Relaxed surfaces of RuCoFe2 (Fm-3m)

Miller indices refer to the conventional cell with roughly a = 5.8 Å. A slab's termination, or an adsorbate's site, needn't be the most stable one. Unless it was free, the lattice is the bulk crystal's, which may come from another functional.

A (110) slab (5 Co, 10 Fe and 5 Ru atoms, net moment 46.6 μB), relaxed in r2SCAN:
20
Lattice="4.1269 0 0 0 5.8363 0 0 0 22.6738" pbc="T T F"
Ru 0 0 7.187
Fe 2.063 1.488 7.232
Fe 2.063 4.349 7.232
Co 0 2.918 7.34
Co 2.063 0 9.26
Fe 0 1.439 9.26
Ru 2.063 2.918 9.274
Fe 0 4.397 9.26
Ru 0 0 11.337
Fe 2.063 1.457 11.337
Co 0 2.918 11.337
Fe 2.063 4.379 11.337
Co 2.063 0 13.413
Fe 0 1.439 13.414
Ru 2.063 2.918 13.4
Fe 0 4.397 13.414
Co 0 2.918 15.334
Fe 2.063 1.488 15.442
Fe 2.063 4.349 15.442
Ru 0 0 15.487

A (111) slab (4 Co, 8 Fe and 4 Ru atoms, net moment 37.3 μB), relaxed in r2SCAN with the first 6 atoms held:
16
Lattice="4.1269 0 0 -2.0635 3.574 0 0 0 27.0561" pbc="T T F"
Fe 0 0 11.422
Ru 0 2.383 12.264
Fe 2.063 1.191 13.107
Co 0 0 13.949
Fe 0 2.383 14.792
Ru 2.063 1.191 15.634
Co 0 2.383 7.432
Fe 2.063 1.191 8.103
Ru 0 0 8.832
Fe 0 2.383 9.747
Co 2.063 1.191 10.572
Fe 0 0 16.471
Co 0 2.383 17.325
Fe 2.063 1.191 18.205
Ru 0 0 18.961
Fe 0 2.383 19.711

A (331) slab (16 Co, 32 Fe and 16 Ru atoms, net moment 150 μB), relaxed in r2SCAN:
64
Lattice="8.2538 0 0 2.0635 8.9944 0 0 0 25.1316" pbc="T T F"
Co 4.132 2.76 7.461
Fe 2.063 1.328 7.631
Fe 6.193 1.336 7.634
Ru 2.063 8.898 7.892
Ru 6.194 8.979 7.908
Fe 4.149 7.514 8.245
Fe 8.233 7.508 8.238
Co 2.062 6.163 8.683
Co 6.192 6.157 8.679
Fe 8.254 4.748 8.874
Fe 4.127 4.803 8.889
Ru 2.086 3.331 9.151
Ru 6.168 3.332 9.158
Fe 8.254 1.914 9.466
Fe 4.128 1.869 9.59
Co 2.059 0.467 9.881
Co 6.196 0.466 9.884
Fe 2.06 8.062 10.224
Fe 6.194 8.057 10.229
Ru 4.128 6.641 10.576
Ru 8.253 6.623 10.562
Fe 2.067 5.197 10.88
Fe 6.187 5.191 10.898
Co 4.129 3.79 11.225
Co 8.252 3.79 11.195
Fe 2.059 2.377 11.529
Fe 6.195 2.379 11.54
Ru 4.129 0.952 11.916
Ru 8.252 0.966 11.876
Fe 4.124 8.536 12.235
Fe 8.257 8.532 12.236
Co 2.059 7.102 12.564
Co 6.195 7.1 12.568
Fe 4.13 5.666 12.897
Fe 8.251 5.669 12.896
Ru 2.061 4.255 13.216
Ru 6.193 4.241 13.256
Fe 4.131 2.83 13.602
Fe 8.25 2.828 13.592
Co 2.062 1.417 13.906
Co 6.192 1.417 13.936
Fe 0.003 0.016 14.233
Fe 4.123 0.011 14.251
Ru 4.126 7.561 14.556
Ru 8.254 7.579 14.57
Fe 2.06 6.144 14.902
Fe 6.193 6.139 14.908
Co 8.249 4.741 15.248
Co 4.132 4.741 15.251
Fe 2.063 3.338 15.541
Fe 6.191 3.294 15.666
Ru 4.104 1.876 15.981
Ru 8.276 1.875 15.974
Fe 2.064 0.404 16.242
Fe 6.19 0.459 16.257
Co 6.192 8.039 16.448
Co 2.062 8.044 16.452
Fe 4.105 6.688 16.887
Fe 8.275 6.694 16.894
Ru 2.06 5.223 17.224
Ru 6.191 5.303 17.24
Fe 4.128 3.879 17.5
Fe 8.252 3.872 17.498
Co 2.058 2.447 17.67

A (100) slab (4 Co, 8 Fe and 4 Ru atoms, net moment 37.8 μB), relaxed in r2SCAN with the first 8 atoms held:
16
Lattice="4.1269 0 0 0 4.1269 0 0 0 24.6336" pbc="T T F"
Fe 2.063 0 10.128
Fe 0 2.063 10.128
Ru 0 0 11.587
Co 2.063 2.063 11.587
Fe 2.063 0 13.046
Fe 0 2.063 13.046
Co 0 0 14.505
Ru 2.063 2.063 14.505
Fe 2.063 0 7.274
Fe 0 2.063 7.274
Co 0 0 8.613
Ru 2.063 2.063 8.619
Fe 2.063 0 16.015
Fe 0 2.063 16.015
Co 2.063 2.063 17.283
Ru 0 0 17.47

A (211) slab (9 Co, 18 Fe and 9 Ru atoms, net moment 84.7 μB), relaxed in r2SCAN:
36
Lattice="4.1269 0 0 0 10.1088 0 0 0 23.9507" pbc="T T F"
Ru 0 0.067 7.229
Fe 0 2.632 7.292
Fe 0 7.642 7.293
Co 0 5.107 7.437
Co 2.063 1.681 8.396
Fe 2.063 4.161 8.352
Ru 2.063 6.724 8.353
Fe 2.063 9.271 8.368
Fe 0 0.828 9.558
Ru 0 3.367 9.602
Fe 0 5.895 9.62
Co 0 8.417 9.58
Fe 2.063 2.519 10.783
Co 2.063 5.05 10.789
Fe 2.063 7.573 10.767
Ru 2.063 10.102 10.769
Co 0 1.685 11.975
Fe 0 4.211 11.988
Ru 0 6.739 11.975
Fe 0 9.268 11.963
Fe 2.063 0.851 13.168
Ru 2.063 3.377 13.181
Fe 2.063 5.905 13.184
Co 2.063 8.428 13.162
Ru 0 0.003 14.348
Fe 0 7.583 14.33
Fe 0 2.542 14.392
Co 0 5.062 14.37
Co 2.063 1.689 15.555
Fe 2.063 4.207 15.583
Ru 2.063 6.754 15.597
Fe 2.063 9.317 15.598
Co 0 8.372 16.514
Fe 0 0.738 16.659
Ru 0 3.302 16.721
Fe 0 5.837 16.657
